Relaxed surfaces of OsIr2 (P3112)

Miller indices refer to the conventional cell with roughly a = 4.7 Å, c = 6.6 Å. A slab's termination, or an adsorbate's site, needn't be the most stable one. Unless it was free, the lattice is the bulk crystal's, which may come from another functional.

A (0001) slab (12 Ir and 6 Os atoms), relaxed in RPBE:
18
Lattice="4.7513 0 0 -2.3757 4.1148 0 0 0 25.5645" pbc="T T F"
Ir 2.383 0.444 7.229
Ir 2.359 3.2 7.229
Os 0.013 1.848 7.283
Ir 0.793 0.461 9.419
Ir 3.184 1.838 9.423
Os 0.759 3.183 9.412
Ir 3.959 0.454 11.661
Ir 1.572 1.84 11.658
Os -0.767 3.19 11.66
Ir 2.379 0.441 13.906
Os 0.004 1.855 13.904
Ir 2.373 3.202 13.903
Ir 0.796 0.456 16.146
Ir 3.183 1.839 16.141
Os 0.761 3.181 16.152
Ir 3.951 0.443 18.335
Ir 1.576 1.842 18.336
Os -0.769 3.202 18.281

A (0001) slab with N added as an adsorbate (36 Ir, 1 N and 18 Os atoms), relaxed in RPBE with the first 36 atoms held:
55
Lattice="0 8.2295 0 -7.127 4.1148 0 0 0 25.5645" pbc="T T F"
Ir -2.393 3.2 5.979
Ir -4.744 4.559 5.979
Os -7.114 5.963 6.033
Os -2.363 5.963 6.033
Ir -4.768 7.315 5.979
Ir -0.017 7.315 5.979
Ir -7.12 8.673 5.979
Ir -2.369 8.673 5.979
Os -4.738 10.078 6.033
Ir -1.567 1.838 8.173
Os -3.992 3.183 8.162
Ir -6.334 4.576 8.169
Ir -1.583 4.576 8.169
Ir -3.943 5.952 8.173
Os -6.368 7.298 8.162
Os -1.617 7.298 8.162
Ir -3.958 8.69 8.169
Ir -6.319 10.067 8.173
Ir -3.179 1.84 10.408
Os -5.518 3.19 10.41
Os -0.767 3.19 10.41
Ir -3.168 4.569 10.411
Ir -5.555 5.954 10.408
Ir -0.804 5.954 10.408
Os -3.143 7.305 10.41
Ir -5.543 8.684 10.411
Ir -0.792 8.684 10.411
Ir -2.378 3.202 12.653
Ir -4.748 4.556 12.656
Os -7.123 5.97 12.654
Os -2.372 5.97 12.654
Ir -4.754 7.317 12.653
Ir -0.003 7.317 12.653
Ir -7.123 8.671 12.656
Ir -2.372 8.671 12.656
Os -4.748 10.085 12.654
Ir -3.948 5.945 14.836
Ir -1.567 1.832 14.886
Os -3.99 3.198 14.907
Ir -6.321 4.579 14.911
Ir -1.601 4.567 14.909
Os -6.34 7.269 14.912
Os -1.635 7.275 14.91
Ir -3.952 8.662 14.9
Ir -6.317 10.066 14.87
Os -0.758 3.206 17.035
Os -5.561 11.366 17.018
Ir -3.194 1.848 17.094
Ir -3.119 4.508 17.149
Ir -0.752 5.954 17.069
Os -3.115 7.41 17.087
Ir -5.582 8.717 17.072
Ir -0.789 8.661 17.098
Ir -5.607 5.944 17.152
N -3.902 6.022 18.168

A (0001) slab with N added as an adsorbate (36 Ir, 1 N and 18 Os atoms), relaxed in RPBE with the first 36 atoms held:
55
Lattice="0 8.2295 0 -7.127 4.1148 0 0 0 25.5645" pbc="T T F"
Ir -2.393 3.2 5.979
Ir -4.744 4.559 5.979
Os -7.114 5.963 6.033
Os -2.363 5.963 6.033
Ir -4.768 7.315 5.979
Ir -0.017 7.315 5.979
Ir -7.12 8.673 5.979
Ir -2.369 8.673 5.979
Os -4.738 10.078 6.033
Ir -1.567 1.838 8.173
Os -3.992 3.183 8.162
Ir -6.334 4.576 8.169
Ir -1.583 4.576 8.169
Ir -3.943 5.952 8.173
Os -6.368 7.298 8.162
Os -1.617 7.298 8.162
Ir -3.958 8.69 8.169
Ir -6.319 10.067 8.173
Ir -3.179 1.84 10.408
Os -5.518 3.19 10.41
Os -0.767 3.19 10.41
Ir -3.168 4.569 10.411
Ir -5.555 5.954 10.408
Ir -0.804 5.954 10.408
Os -3.143 7.305 10.41
Ir -5.543 8.684 10.411
Ir -0.792 8.684 10.411
Ir -2.378 3.202 12.653
Ir -4.748 4.556 12.656
Os -7.123 5.97 12.654
Os -2.372 5.97 12.654
Ir -4.754 7.317 12.653
Ir -0.003 7.317 12.653
Ir -7.123 8.671 12.656
Ir -2.372 8.671 12.656
Os -4.748 10.085 12.654
Os -6.357 7.298 14.834
Ir -1.548 1.844 14.9
Os -3.989 3.175 14.887
Ir -6.327 4.585 14.907
Ir -1.563 4.56 14.902
Ir -3.956 5.959 14.903
Os -1.613 7.288 14.884
Ir -3.97 8.674 14.91
Ir -6.313 10.047 14.9
Os -5.521 3.199 17.036
Os -3.082 7.314 17.025
Ir -3.174 1.834 17.093
Os -0.868 3.2 17.085
Ir -3.175 4.564 17.091
Ir -5.523 5.895 17.147
Ir -0.819 5.996 17.075
Ir -0.821 8.639 17.07
Ir -5.523 8.732 17.154
N -6.426 7.314 18.196

A (0001) slab with O added as an adsorbate (36 Ir, 1 O and 18 Os atoms), relaxed in RPBE with the first 36 atoms held:
55
Lattice="0 8.2295 0 -7.127 4.1148 0 0 0 25.5645" pbc="T T F"
Ir -2.393 3.2 5.979
Ir -4.744 4.559 5.979
Os -7.114 5.963 6.033
Os -2.363 5.963 6.033
Ir -4.768 7.315 5.979
Ir -0.017 7.315 5.979
Ir -7.12 8.673 5.979
Ir -2.369 8.673 5.979
Os -4.738 10.078 6.033
Ir -1.567 1.838 8.173
Os -3.992 3.183 8.162
Ir -6.334 4.576 8.169
Ir -1.583 4.576 8.169
Ir -3.943 5.952 8.173
Os -6.368 7.298 8.162
Os -1.617 7.298 8.162
Ir -3.958 8.69 8.169
Ir -6.319 10.067 8.173
Ir -3.179 1.84 10.408
Os -5.518 3.19 10.41
Os -0.767 3.19 10.41
Ir -3.168 4.569 10.411
Ir -5.555 5.954 10.408
Ir -0.804 5.954 10.408
Os -3.143 7.305 10.41
Ir -5.543 8.684 10.411
Ir -0.792 8.684 10.411
Ir -2.378 3.202 12.653
Ir -4.748 4.556 12.656
Os -7.123 5.97 12.654
Os -2.372 5.97 12.654
Ir -4.754 7.317 12.653
Ir -0.003 7.317 12.653
Ir -7.123 8.671 12.656
Ir -2.372 8.671 12.656
Os -4.748 10.085 12.654
Ir -1.561 1.846 14.893
Os -4.005 3.182 14.897
Ir -6.325 4.564 14.892
Ir -1.601 4.574 14.909
Ir -3.951 5.948 14.888
Os -6.363 7.291 14.902
Os -1.613 7.29 14.903
Ir -3.966 8.684 14.892
Ir -6.33 10.067 14.869
Os -0.754 3.218 17.023
Os -3.119 7.365 17.027
Os -5.511 3.19 17.1
Ir -3.136 4.537 17.145
Ir -0.794 5.978 17.069
Ir -5.555 8.699 17.065
Ir -0.837 8.678 17.087
Ir -3.151 10.033 17.077
Ir -5.585 6.004 17.174
O -4.79 4.489 18.438

A (0001) slab with O added as an adsorbate (36 Ir, 1 O and 18 Os atoms), relaxed in RPBE with the first 36 atoms held:
55
Lattice="0 8.2295 0 -7.127 4.1148 0 0 0 25.5645" pbc="T T F"
Ir -2.393 3.2 5.979
Ir -4.744 4.559 5.979
Os -7.114 5.963 6.033
Os -2.363 5.963 6.033
Ir -4.768 7.315 5.979
Ir -0.017 7.315 5.979
Ir -7.12 8.673 5.979
Ir -2.369 8.673 5.979
Os -4.738 10.078 6.033
Ir -1.567 1.838 8.173
Os -3.992 3.183 8.162
Ir -6.334 4.576 8.169
Ir -1.583 4.576 8.169
Ir -3.943 5.952 8.173
Os -6.368 7.298 8.162
Os -1.617 7.298 8.162
Ir -3.958 8.69 8.169
Ir -6.319 10.067 8.173
Ir -3.179 1.84 10.408
Os -5.518 3.19 10.41
Os -0.767 3.19 10.41
Ir -3.168 4.569 10.411
Ir -5.555 5.954 10.408
Ir -0.804 5.954 10.408
Os -3.143 7.305 10.41
Ir -5.543 8.684 10.411
Ir -0.792 8.684 10.411
Ir -2.378 3.202 12.653
Ir -4.748 4.556 12.656
Os -7.123 5.97 12.654
Os -2.372 5.97 12.654
Ir -4.754 7.317 12.653
Ir -0.003 7.317 12.653
Ir -7.123 8.671 12.656
Ir -2.372 8.671 12.656
Os -4.748 10.085 12.654
Ir -1.572 1.83 14.847
Os -3.97 3.163 14.904
Ir -1.576 4.548 14.907
Ir -6.347 4.566 14.9
Ir -3.941 5.954 14.868
Os -6.388 7.274 14.916
Os -1.614 7.315 14.911
Ir -3.946 8.698 14.916
Ir -6.318 10.063 14.875
Os -5.508 3.202 17.025
Os -3.173 7.274 17.02
Os -0.739 3.292 17.095
Ir -3.202 4.59 17.074
Ir -5.512 5.946 17.071
Ir -0.812 5.955 17.08
Ir -0.738 8.617 17.144
Ir -5.553 8.655 17.083
Ir -3.236 10.059 17.147
O -1.515 1.925 18.33

A (0001) slab with O added as an adsorbate (36 Ir, 1 O and 18 Os atoms), relaxed in RPBE with the first 36 atoms held:
55
Lattice="0 8.2295 0 -7.127 4.1148 0 0 0 25.5645" pbc="T T F"
Ir -2.393 3.2 5.979
Ir -4.744 4.559 5.979
Os -7.114 5.963 6.033
Os -2.363 5.963 6.033
Ir -4.768 7.315 5.979
Ir -0.017 7.315 5.979
Ir -7.12 8.673 5.979
Ir -2.369 8.673 5.979
Os -4.738 10.078 6.033
Ir -1.567 1.838 8.173
Os -3.992 3.183 8.162
Ir -6.334 4.576 8.169
Ir -1.583 4.576 8.169
Ir -3.943 5.952 8.173
Os -6.368 7.298 8.162
Os -1.617 7.298 8.162
Ir -3.958 8.69 8.169
Ir -6.319 10.067 8.173
Ir -3.179 1.84 10.408
Os -5.518 3.19 10.41
Os -0.767 3.19 10.41
Ir -3.168 4.569 10.411
Ir -5.555 5.954 10.408
Ir -0.804 5.954 10.408
Os -3.143 7.305 10.41
Ir -5.543 8.684 10.411
Ir -0.792 8.684 10.411
Ir -2.378 3.202 12.653
Ir -4.748 4.556 12.656
Os -7.123 5.97 12.654
Os -2.372 5.97 12.654
Ir -4.754 7.317 12.653
Ir -0.003 7.317 12.653
Ir -7.123 8.671 12.656
Ir -2.372 8.671 12.656
Os -4.748 10.085 12.654
Os -6.361 7.296 14.846
Ir -1.552 1.845 14.9
Os -3.99 3.176 14.878
Ir -6.327 4.58 14.901
Ir -1.565 4.558 14.902
Ir -3.957 5.955 14.908
Os -1.615 7.289 14.882
Ir -3.972 8.679 14.914
Ir -6.314 10.054 14.895
Os -5.511 3.199 17.024
Os -3.104 7.316 17.024
Ir -3.166 1.842 17.078
Os -0.836 3.201 17.088
Ir -3.169 4.552 17.077
Ir -5.532 5.905 17.14
Ir -0.815 5.988 17.075
Ir -0.813 8.64 17.07
Ir -5.531 8.718 17.144
O -6.454 7.313 18.401

A (0001) slab with O added as an adsorbate (36 Ir, 1 O and 18 Os atoms), relaxed in RPBE with the first 36 atoms held:
55
Lattice="0 8.2295 0 -7.127 4.1148 0 0 0 25.5645" pbc="T T F"
Ir -2.393 3.2 5.979
Ir -4.744 4.559 5.979
Os -7.114 5.963 6.033
Os -2.363 5.963 6.033
Ir -4.768 7.315 5.979
Ir -0.017 7.315 5.979
Ir -7.12 8.673 5.979
Ir -2.369 8.673 5.979
Os -4.738 10.078 6.033
Ir -1.567 1.838 8.173
Os -3.992 3.183 8.162
Ir -6.334 4.576 8.169
Ir -1.583 4.576 8.169
Ir -3.943 5.952 8.173
Os -6.368 7.298 8.162
Os -1.617 7.298 8.162
Ir -3.958 8.69 8.169
Ir -6.319 10.067 8.173
Ir -3.179 1.84 10.408
Os -5.518 3.19 10.41
Os -0.767 3.19 10.41
Ir -3.168 4.569 10.411
Ir -5.555 5.954 10.408
Ir -0.804 5.954 10.408
Os -3.143 7.305 10.41
Ir -5.543 8.684 10.411
Ir -0.792 8.684 10.411
Ir -2.378 3.202 12.653
Ir -4.748 4.556 12.656
Os -7.123 5.97 12.654
Os -2.372 5.97 12.654
Ir -4.754 7.317 12.653
Ir -0.003 7.317 12.653
Ir -7.123 8.671 12.656
Ir -2.372 8.671 12.656
Os -4.748 10.085 12.654
Ir -1.547 1.867 14.9
Os -3.968 3.177 14.887
Ir -1.56 4.543 14.892
Ir -6.337 4.581 14.887
Ir -3.937 5.951 14.882
Os -6.379 7.3 14.888
Os -1.605 7.292 14.897
Ir -3.951 8.686 14.892
Ir -6.321 10.06 14.879
Os -5.521 3.209 17.017
Os -3.143 7.32 17.013
Ir -3.205 4.566 17.072
Ir -5.523 5.937 17.063
Ir -0.795 5.981 17.073
Ir -0.793 8.634 17.07
Ir -5.526 8.687 17.065
Ir -3.208 10.059 17.075
Os -0.799 3.223 17.401
O -0.721 3.173 19.113

A (0001) slab (12 Ir and 6 Os atoms), relaxed in r2SCAN+rVV10:
18
Lattice="4.6896 0 0 -2.3448 4.0613 0 0 0 25.4184" pbc="T T F"
Ir 3.916 0.464 7.227
Ir 1.551 1.805 7.227
Os -0.773 3.142 7.278
Ir 2.345 0.434 9.392
Os 0.001 1.838 9.382
Ir 2.348 3.156 9.388
Ir 0.778 0.452 11.603
Ir 3.139 1.809 11.601
Os 0.762 3.146 11.604
Ir 3.911 0.452 13.815
Ir 1.55 1.809 13.817
Os -0.762 3.146 13.815
Ir 2.345 0.434 16.026
Os -0.001 1.838 16.036
Ir 2.342 3.156 16.031
Os 0.773 3.142 18.14
Ir 0.773 0.464 18.191
Ir 3.139 1.805 18.192

A (11-21) slab (30 Ir and 15 Os atoms), relaxed in r2SCAN+rVV10:
45
Lattice="8.1153 0 0 -4.0502 7.0323 0 0 0 23.2665" pbc="T T F"
Ir 4.074 1.814 7.248
Ir 6.756 1.825 7.246
Ir 5.407 4.158 7.237
Ir 4.073 6.498 7.247
Ir 1.362 1.821 7.257
Ir 0.029 4.179 7.25
Os 2.712 4.183 7.287
Os -1.349 6.513 7.316
Os 1.364 6.494 7.306
Os 1.356 0.283 9.392
Ir 4.051 0.258 9.411
Ir 6.772 0.283 9.424
Os -0.015 2.57 9.41
Ir 2.704 2.598 9.43
Os 5.443 2.617 9.422
Ir -1.347 4.945 9.428
Ir 1.359 4.936 9.404
Ir 4.071 4.933 9.423
Ir 0.005 1.039 11.633
Ir 5.417 1.038 11.635
Ir -1.352 3.379 11.616
Ir 1.368 3.397 11.633
Os 4.065 3.397 11.599
Ir -2.697 5.729 11.632
Os 2.704 5.709 11.633
Ir 2.71 1.032 11.65
Os 0.022 5.734 11.667
Ir 4.063 1.817 13.839
Ir 0.009 4.156 13.837
Os -1.342 6.539 13.844
Ir 1.35 6.506 13.844
Ir 4.087 6.526 13.842
Os 1.341 1.786 13.857
Os 6.79 1.832 13.874
Ir 2.706 4.157 13.863
Ir 5.424 4.156 13.856
Ir 1.366 0.25 16.021
Ir 4.061 0.245 16.029
Ir 6.755 0.256 16.02
Ir 0.005 2.606 16.01
Ir 2.713 2.627 16.016
Os 5.424 2.599 15.95
Os 4.053 4.94 15.961
Ir -1.354 4.952 16.019
Os 1.378 4.954 15.979

A (10-10) slab (36 Ir and 18 Os atoms), relaxed in r2SCAN+rVV10 with the first 24 atoms held:
54
Lattice="8.1153 0 0 2.6952 7.6546 0 0 0 26.5791" pbc="T T F"
Ir 2.253 0.638 11.251
Ir 6.76 1.914 11.266
Ir 3.152 3.189 11.251
Ir 7.659 4.465 11.251
Ir 4.05 5.741 11.266
Ir 8.557 7.017 11.251
Ir 0 0 12.605
Os 4.521 1.256 12.619
Os 9 2.571 12.619
Ir 5.405 3.827 12.605
Os 1.811 5.084 12.619
Os 6.29 6.398 12.619
Os 6.76 1.914 13.931
Os 4.05 5.741 13.931
Ir 2.261 0.627 13.951
Ir 3.144 3.2 13.951
Ir 7.666 4.454 13.951
Ir 8.549 7.027 13.951
Ir 0 0 15.328
Ir 4.507 1.276 15.313
Ir 0.898 2.552 15.313
Ir 5.405 3.827 15.328
Ir 1.797 5.103 15.313
Ir 6.304 6.379 15.313
Ir 0.912 2.561 7.317
Ir 1.792 5.09 7.315
Ir 2.699 7.654 7.323
Os 2.195 0.656 8.627
Ir 6.77 1.903 8.568
Os 3.115 3.216 8.627
Os 7.698 4.443 8.622
Ir 4.041 5.753 8.567
Os 8.616 6.997 8.624
Os -0.001 0 9.849
Ir 4.497 1.281 9.768
Os 5.407 3.827 9.768
Ir 6.317 6.37 9.768
Ir 0.916 2.533 9.886
Ir 9.894 5.122 9.887
Os 2.233 0.673 16.694
Os 3.171 3.154 16.695
Os 7.649 4.48 16.739
Ir 4.049 5.741 16.651
Os 8.565 7.002 16.739
Ir 6.76 1.916 16.76
Os 5.358 3.851 17.928
Os 2.743 7.63 17.926
Ir 4.49 1.281 17.983
Ir 0.917 2.546 17.985
Ir 1.803 5.095 17.985
Ir 6.298 6.383 17.982
Ir 2.243 0.622 19.231
Ir 3.157 3.205 19.233
Ir 4.049 5.742 19.244

A (11-22) slab (36 Ir and 18 Os atoms), relaxed in r2SCAN+rVV10:
54
Lattice="8.1153 0 0 0 8.1227 0 0 0 25.263" pbc="T T F"
Ir 0.384 2.257 7.328
Ir 0.391 7.67 7.317
Os 0.351 4.984 7.364
Ir 6.307 0.903 7.906
Ir 6.334 3.636 7.893
Os 6.359 6.296 7.958
Ir 4.073 2.24 8.524
Ir 4.092 7.675 8.524
Os 4.12 4.969 8.587
Ir 1.864 6.304 9.024
Os 1.816 0.918 9.072
Ir 1.847 3.614 9.059
Os 7.677 2.219 9.765
Ir 7.672 4.951 9.78
Ir 7.672 7.689 9.784
Os 5.412 0.923 10.409
Ir 5.399 3.603 10.419
Ir 5.386 6.318 10.412
Os 3.121 4.982 11.013
Ir 3.138 7.665 11.042
Ir 3.156 2.249 11.058
Ir 0.906 0.904 11.656
Ir 0.894 3.627 11.683
Os 0.887 6.28 11.67
Ir 6.757 2.252 12.291
Os 6.768 4.978 12.329
Ir 6.767 7.676 12.301
Os 4.519 0.917 12.934
Ir 4.52 3.614 12.962
Ir 4.53 6.313 12.972
Os 2.285 2.218 13.593
Ir 2.266 4.965 13.607
Ir 2.277 7.689 13.58
Os 0.051 0.92 14.25
Ir 0.034 3.604 14.221
Ir 0.016 6.311 14.205
Ir 5.888 7.664 14.844
Ir 5.901 2.256 14.851
Os 5.874 4.984 14.854
Ir 3.615 0.889 15.483
Ir 3.615 3.627 15.479
Os 3.61 6.28 15.498
Ir 1.308 2.242 16.239
Os 1.356 4.979 16.191
Ir 1.324 7.675 16.204
Os 7.167 0.908 16.676
Ir 7.195 3.613 16.739
Ir 7.214 6.301 16.739
Os 4.928 2.235 17.305
Ir 4.98 4.965 17.357
Ir 4.953 7.697 17.37
Os 2.82 0.922 17.899
Ir 2.78 3.608 17.946
Ir 2.788 6.318 17.935
